Relaxed structures from a DFT study of CH2CHCC adsorbed on Al-terminated Al3Ta(110)

They can include metastable forms and reference structures, such as a clean host or a free molecule. Learned potentials proposed many of the starting structures, and made any amorphous part.

A slab (Al66C4H3Ta18), relaxed in rev-vdW-DF2 with the first 48 atoms held:
91
Lattice="10.8783 0 0 -2.7196 12.8247 0 0 0 25" pbc="T T F"
Al 1.36 2.138 6
Al 4.079 2.138 6
Al 6.799 2.138 6
Al 9.518 2.138 6
Al -1.36 6.412 6
Al 1.36 6.412 6
Al 4.079 6.412 6
Al 6.799 6.412 6
Al -1.36 10.687 6
Al 1.36 10.687 6
Al 4.079 10.687 6
Al 6.799 10.687 6
Al 0 0 7.36
Ta 2.72 0 7.36
Al 5.439 0 7.36
Ta 8.159 0 7.36
Ta 0 4.275 7.36
Al 2.72 4.275 7.36
Ta 5.439 4.275 7.36
Al 8.159 4.275 7.36
Al 0 8.55 7.36
Ta 2.72 8.55 7.36
Al 5.439 8.55 7.36
Ta 8.159 8.55 7.36
Al 1.36 2.138 8.72
Al 4.079 2.138 8.72
Al 6.799 2.138 8.72
Al 9.518 2.138 8.72
Al -1.36 6.412 8.72
Al 1.36 6.412 8.72
Al 4.079 6.412 8.72
Al 6.799 6.412 8.72
Al -1.36 10.687 8.72
Al 1.36 10.687 8.72
Al 4.079 10.687 8.72
Al 6.799 10.687 8.72
Ta 0 0 10.079
Al 2.72 0 10.079
Ta 5.439 0 10.079
Al 8.159 0 10.079
Al 0 4.275 10.079
Ta 2.72 4.275 10.079
Al 5.439 4.275 10.079
Ta 8.159 4.275 10.079
Ta 0 8.55 10.079
Al 2.72 8.55 10.079
Ta 5.439 8.55 10.079
Al 8.159 8.55 10.079
Al 1.36 2.13 11.447
Al 4.073 2.125 11.447
Al 6.786 2.138 11.41
Al 9.516 2.147 11.406
Al -1.362 6.424 11.415
Al 1.359 6.414 11.409
Al 4.086 6.406 11.409
Al 6.8 6.415 11.418
Al 4.082 10.679 11.398
Al 6.809 10.684 11.402
Al -1.352 10.7 11.458
Al 1.363 10.691 11.459
Ta 2.74 0.003 12.829
Ta -0.01 4.299 12.79
Ta 5.433 4.268 12.795
Ta 2.744 8.535 12.762
Ta 8.166 8.574 12.804
Ta 5.431 12.817 12.756
Al 10.85 0.02 12.924
Al 2.715 4.276 12.965
Al 8.15 4.284 13.008
Al 5.455 8.542 12.99
Al 0.005 8.599 12.967
Al 2.745 12.799 12.989
Al 6.811 2.121 14.047
Al 9.462 2.127 14.044
Al 1.367 6.441 14.049
Al 4.115 10.663 14.025
Al 6.78 10.695 14.033
Al 4.151 2.149 14.14
Al 1.207 2.227 14.139
Al -1.361 6.429 14.055
Al 4.089 6.422 14.051
Al 6.802 6.42 14.055
Al 1.442 10.586 14.206
Al -1.421 10.8 14.223
C 2.62 1.164 14.959
C -0.123 12.649 15.128
C 0.545 10.45 16.016
C -0.473 11.584 16
H 0.13 9.462 16.272
H 1.343 10.671 16.752
H -0.936 11.871 16.959

A slab (Al66C4H3Ta18), relaxed in rev-vdW-DF2 with the first 48 atoms held:
91
Lattice="10.8783 0 0 -2.7196 12.8247 0 0 0 25" pbc="T T F"
Al 1.36 2.138 6
Al 4.079 2.138 6
Al 6.799 2.138 6
Al 9.518 2.138 6
Al -1.36 6.412 6
Al 1.36 6.412 6
Al 4.079 6.412 6
Al 6.799 6.412 6
Al -1.36 10.687 6
Al 1.36 10.687 6
Al 4.079 10.687 6
Al 6.799 10.687 6
Al 0 0 7.36
Ta 2.72 0 7.36
Al 5.439 0 7.36
Ta 8.159 0 7.36
Ta 0 4.275 7.36
Al 2.72 4.275 7.36
Ta 5.439 4.275 7.36
Al 8.159 4.275 7.36
Al 0 8.55 7.36
Ta 2.72 8.55 7.36
Al 5.439 8.55 7.36
Ta 8.159 8.55 7.36
Al 1.36 2.138 8.72
Al 4.079 2.138 8.72
Al 6.799 2.138 8.72
Al 9.518 2.138 8.72
Al -1.36 6.412 8.72
Al 1.36 6.412 8.72
Al 4.079 6.412 8.72
Al 6.799 6.412 8.72
Al -1.36 10.687 8.72
Al 1.36 10.687 8.72
Al 4.079 10.687 8.72
Al 6.799 10.687 8.72
Ta 0 0 10.079
Al 2.72 0 10.079
Ta 5.439 0 10.079
Al 8.159 0 10.079
Al 0 4.275 10.079
Ta 2.72 4.275 10.079
Al 5.439 4.275 10.079
Ta 8.159 4.275 10.079
Ta 0 8.55 10.079
Al 2.72 8.55 10.079
Ta 5.439 8.55 10.079
Al 8.159 8.55 10.079
Al 6.802 2.146 11.397
Al 9.529 2.14 11.403
Al -1.358 6.41 11.414
Al 1.362 6.406 11.416
Al 4.08 6.41 11.412
Al 6.801 6.414 11.408
Al -1.359 10.695 11.446
Al 1.353 10.698 11.448
Al 4.066 10.685 11.412
Al 6.797 10.679 11.404
Al 1.369 2.125 11.458
Al 4.083 2.134 11.458
Ta 8.15 0.008 12.756
Ta 0.009 4.258 12.813
Ta 5.465 4.282 12.755
Ta 2.711 8.539 12.804
Ta 8.151 8.544 12.781
Ta 0.021 12.821 12.828
Al 8.131 12.81 12.923
Al 5.465 0.018 12.988
Al 2.728 4.229 12.968
Al 8.173 4.281 12.989
Al -0.006 8.546 12.968
Al 5.432 8.543 13.006
Al 9.499 2.128 14.035
Al 6.834 2.16 14.023
Al 4.088 6.389 14.046
Al 6.806 6.406 14.04
Al 6.741 10.702 14.042
Al -1.358 6.399 14.06
Al 1.364 6.393 14.064
Al -1.512 10.602 14.136
Al 1.432 10.67 14.144
Al 4.09 10.702 14.051
Al 1.302 2.027 14.225
Al 4.163 2.234 14.2
C -0.098 11.66 14.958
C 2.599 0.175 15.126
C 2.253 1.239 16.001
C 3.27 2.374 16.011
H 2.857 3.362 16.272
H 4.072 2.151 16.742
H 1.793 0.952 16.961

A slab (Al66C4H3Ta18), relaxed in rev-vdW-DF2 with the first 48 atoms held:
91
Lattice="10.8783 0 0 -2.7196 12.8247 0 0 0 25" pbc="T T F"
Al 1.36 2.138 6
Al 4.079 2.138 6
Al 6.799 2.138 6
Al 9.518 2.138 6
Al -1.36 6.412 6
Al 1.36 6.412 6
Al 4.079 6.412 6
Al 6.799 6.412 6
Al -1.36 10.687 6
Al 1.36 10.687 6
Al 4.079 10.687 6
Al 6.799 10.687 6
Al 0 0 7.36
Ta 2.72 0 7.36
Al 5.439 0 7.36
Ta 8.159 0 7.36
Ta 0 4.275 7.36
Al 2.72 4.275 7.36
Ta 5.439 4.275 7.36
Al 8.159 4.275 7.36
Al 0 8.55 7.36
Ta 2.72 8.55 7.36
Al 5.439 8.55 7.36
Ta 8.159 8.55 7.36
Al 1.36 2.138 8.72
Al 4.079 2.138 8.72
Al 6.799 2.138 8.72
Al 9.518 2.138 8.72
Al -1.36 6.412 8.72
Al 1.36 6.412 8.72
Al 4.079 6.412 8.72
Al 6.799 6.412 8.72
Al -1.36 10.687 8.72
Al 1.36 10.687 8.72
Al 4.079 10.687 8.72
Al 6.799 10.687 8.72
Ta 0 0 10.079
Al 2.72 0 10.079
Ta 5.439 0 10.079
Al 8.159 0 10.079
Al 0 4.275 10.079
Ta 2.72 4.275 10.079
Al 5.439 4.275 10.079
Ta 8.159 4.275 10.079
Ta 0 8.55 10.079
Al 2.72 8.55 10.079
Ta 5.439 8.55 10.079
Al 8.159 8.55 10.079
Al 6.792 2.14 11.406
Al 9.522 2.142 11.407
Al 1.362 6.412 11.408
Al 4.084 6.413 11.41
Al 6.799 6.419 11.414
Al 9.512 6.418 11.409
Al -1.354 10.694 11.44
Al 1.355 10.694 11.44
Al 4.075 10.682 11.416
Al 6.807 10.683 11.416
Al 1.363 2.13 11.451
Al 4.076 2.127 11.453
Ta 2.723 0.016 12.846
Ta -0.008 4.295 12.79
Ta 5.442 4.277 12.783
Ta 2.724 8.545 12.784
Ta 8.161 8.565 12.787
Ta 5.437 12.811 12.772
Al 2.72 4.289 12.946
Al 0 8.528 12.907
Al 5.458 -0.001 12.981
Al 10.856 0.016 12.962
Al 8.154 4.286 13
Al 5.443 8.557 13.003
Al 6.835 2.13 14.044
Al 9.469 2.134 14.045
Al 6.797 6.419 14.048
Al 1.363 6.427 14.061
Al 4.089 6.422 14.054
Al 9.511 6.422 14.055
Al 1.339 10.641 14.131
Al -1.319 10.698 14.142
Al 4.081 10.677 14.059
Al 6.806 10.683 14.061
Al 1.216 2.235 14.152
Al 4.201 2.214 14.157
C 2.694 1.264 14.942
C -0.031 12.745 15.213
C 0.064 10.368 15.866
H -0.742 9.695 16.224
C -0.085 11.82 16.206
H 0.964 9.888 16.31
H -0.166 12.156 17.249

A slab (Al66C4H3Ta18), relaxed in rev-vdW-DF2 with the first 48 atoms held:
91
Lattice="10.8783 0 0 -2.7196 12.8247 0 0 0 25" pbc="T T F"
Al 1.36 2.138 6
Al 4.079 2.138 6
Al 6.799 2.138 6
Al 9.518 2.138 6
Al -1.36 6.412 6
Al 1.36 6.412 6
Al 4.079 6.412 6
Al 6.799 6.412 6
Al -1.36 10.687 6
Al 1.36 10.687 6
Al 4.079 10.687 6
Al 6.799 10.687 6
Al 0 0 7.36
Ta 2.72 0 7.36
Al 5.439 0 7.36
Ta 8.159 0 7.36
Ta 0 4.275 7.36
Al 2.72 4.275 7.36
Ta 5.439 4.275 7.36
Al 8.159 4.275 7.36
Al 0 8.55 7.36
Ta 2.72 8.55 7.36
Al 5.439 8.55 7.36
Ta 8.159 8.55 7.36
Al 1.36 2.138 8.72
Al 4.079 2.138 8.72
Al 6.799 2.138 8.72
Al 9.518 2.138 8.72
Al -1.36 6.412 8.72
Al 1.36 6.412 8.72
Al 4.079 6.412 8.72
Al 6.799 6.412 8.72
Al -1.36 10.687 8.72
Al 1.36 10.687 8.72
Al 4.079 10.687 8.72
Al 6.799 10.687 8.72
Ta 0 0 10.079
Al 2.72 0 10.079
Ta 5.439 0 10.079
Al 8.159 0 10.079
Al 0 4.275 10.079
Ta 2.72 4.275 10.079
Al 5.439 4.275 10.079
Ta 8.159 4.275 10.079
Ta 0 8.55 10.079
Al 2.72 8.55 10.079
Ta 5.439 8.55 10.079
Al 8.159 8.55 10.079
Al 6.793 2.14 11.406
Al 9.523 2.142 11.407
Al 1.362 6.413 11.408
Al 4.083 6.414 11.41
Al 6.799 6.418 11.413
Al 9.512 6.417 11.409
Al -1.356 10.694 11.439
Al 1.354 10.694 11.44
Al 4.074 10.682 11.416
Al 6.805 10.683 11.416
Al 1.363 2.129 11.452
Al 4.076 2.128 11.453
Ta 2.721 0.017 12.848
Ta -0.006 4.294 12.79
Ta 5.444 4.279 12.781
Ta 2.721 8.548 12.788
Ta 8.159 8.562 12.783
Ta 5.438 12.811 12.772
Al 2.721 4.291 12.945
Al -0.001 8.527 12.907
Al 5.459 0.003 12.978
Al 10.857 0.013 12.969
Al 8.156 4.286 13
Al 5.441 8.557 13.003
Al 6.84 2.131 14.043
Al 9.473 2.133 14.046
Al 6.796 6.419 14.046
Al 1.362 6.426 14.061
Al 4.088 6.423 14.055
Al 9.511 6.422 14.055
Al -1.322 10.68 14.135
Al 1.331 10.654 14.133
Al 4.079 10.679 14.061
Al 6.805 10.681 14.06
Al 1.222 2.232 14.153
Al 4.209 2.221 14.155
C 2.709 1.271 14.943
C -0.014 12.754 15.219
C 0.022 10.374 15.866
H -0.817 9.755 16.248
C -0.036 11.83 16.213
H 0.898 9.83 16.281
H -0.069 12.166 17.258

A slab (Al66C4H3Ta18), relaxed in rev-vdW-DF2 with the first 48 atoms held:
91
Lattice="10.8783 0 0 -2.7196 12.8247 0 0 0 25" pbc="T T F"
Al 1.36 2.138 6
Al 4.079 2.138 6
Al 6.799 2.138 6
Al 9.518 2.138 6
Al -1.36 6.412 6
Al 1.36 6.412 6
Al 4.079 6.412 6
Al 6.799 6.412 6
Al -1.36 10.687 6
Al 1.36 10.687 6
Al 4.079 10.687 6
Al 6.799 10.687 6
Al 0 0 7.36
Ta 2.72 0 7.36
Al 5.439 0 7.36
Ta 8.159 0 7.36
Ta 0 4.275 7.36
Al 2.72 4.275 7.36
Ta 5.439 4.275 7.36
Al 8.159 4.275 7.36
Al 0 8.55 7.36
Ta 2.72 8.55 7.36
Al 5.439 8.55 7.36
Ta 8.159 8.55 7.36
Al 1.36 2.138 8.72
Al 4.079 2.138 8.72
Al 6.799 2.138 8.72
Al 9.518 2.138 8.72
Al -1.36 6.412 8.72
Al 1.36 6.412 8.72
Al 4.079 6.412 8.72
Al 6.799 6.412 8.72
Al -1.36 10.687 8.72
Al 1.36 10.687 8.72
Al 4.079 10.687 8.72
Al 6.799 10.687 8.72
Ta 0 0 10.079
Al 2.72 0 10.079
Ta 5.439 0 10.079
Al 8.159 0 10.079
Al 0 4.275 10.079
Ta 2.72 4.275 10.079
Al 5.439 4.275 10.079
Ta 8.159 4.275 10.079
Ta 0 8.55 10.079
Al 2.72 8.55 10.079
Ta 5.439 8.55 10.079
Al 8.159 8.55 10.079
Al 1.364 2.144 11.41
Al 4.082 2.142 11.41
Al 6.796 2.139 11.411
Al 9.517 2.141 11.412
Al -1.351 6.406 11.412
Al 1.363 6.407 11.416
Al 4.075 6.407 11.414
Al 6.788 6.405 11.411
Al -1.363 10.696 11.438
Al 1.356 10.69 11.414
Al 4.084 10.69 11.415
Al 6.802 10.693 11.429
Ta 2.724 0.008 12.77
Ta 8.158 0.004 12.77
Ta 0.001 4.261 12.79
Ta 5.438 4.266 12.783
Ta 2.717 8.533 12.771
Al 0 0.032 12.926
Ta 8.155 8.565 12.863
Al 8.157 4.246 13.011
Al 2.721 4.267 13.015
Al 0.022 8.543 13.002
Al 5.412 8.54 12.994
Al 2.72 12.821 13.004
Al 4.078 2.129 14.046
Al 6.799 2.127 14.05
Al 1.367 2.128 14.061
Al 9.516 2.127 14.065
Al 1.368 6.398 14.057
Al 4.072 6.399 14.057
Al 6.792 6.364 14.055
Al 9.523 6.366 14.058
Al 1.395 10.675 14.054
Al 4.047 10.675 14.055
Al 6.689 10.81 14.134
Al -1.245 10.838 14.171
C 8.153 9.375 14.734
C 8.191 10.389 15.632
C 8.089 10.583 17.062
H -2.252 12.639 17.121
H 7.786 9.706 17.649
C 8.326 11.752 17.684
H 8.228 11.846 18.764
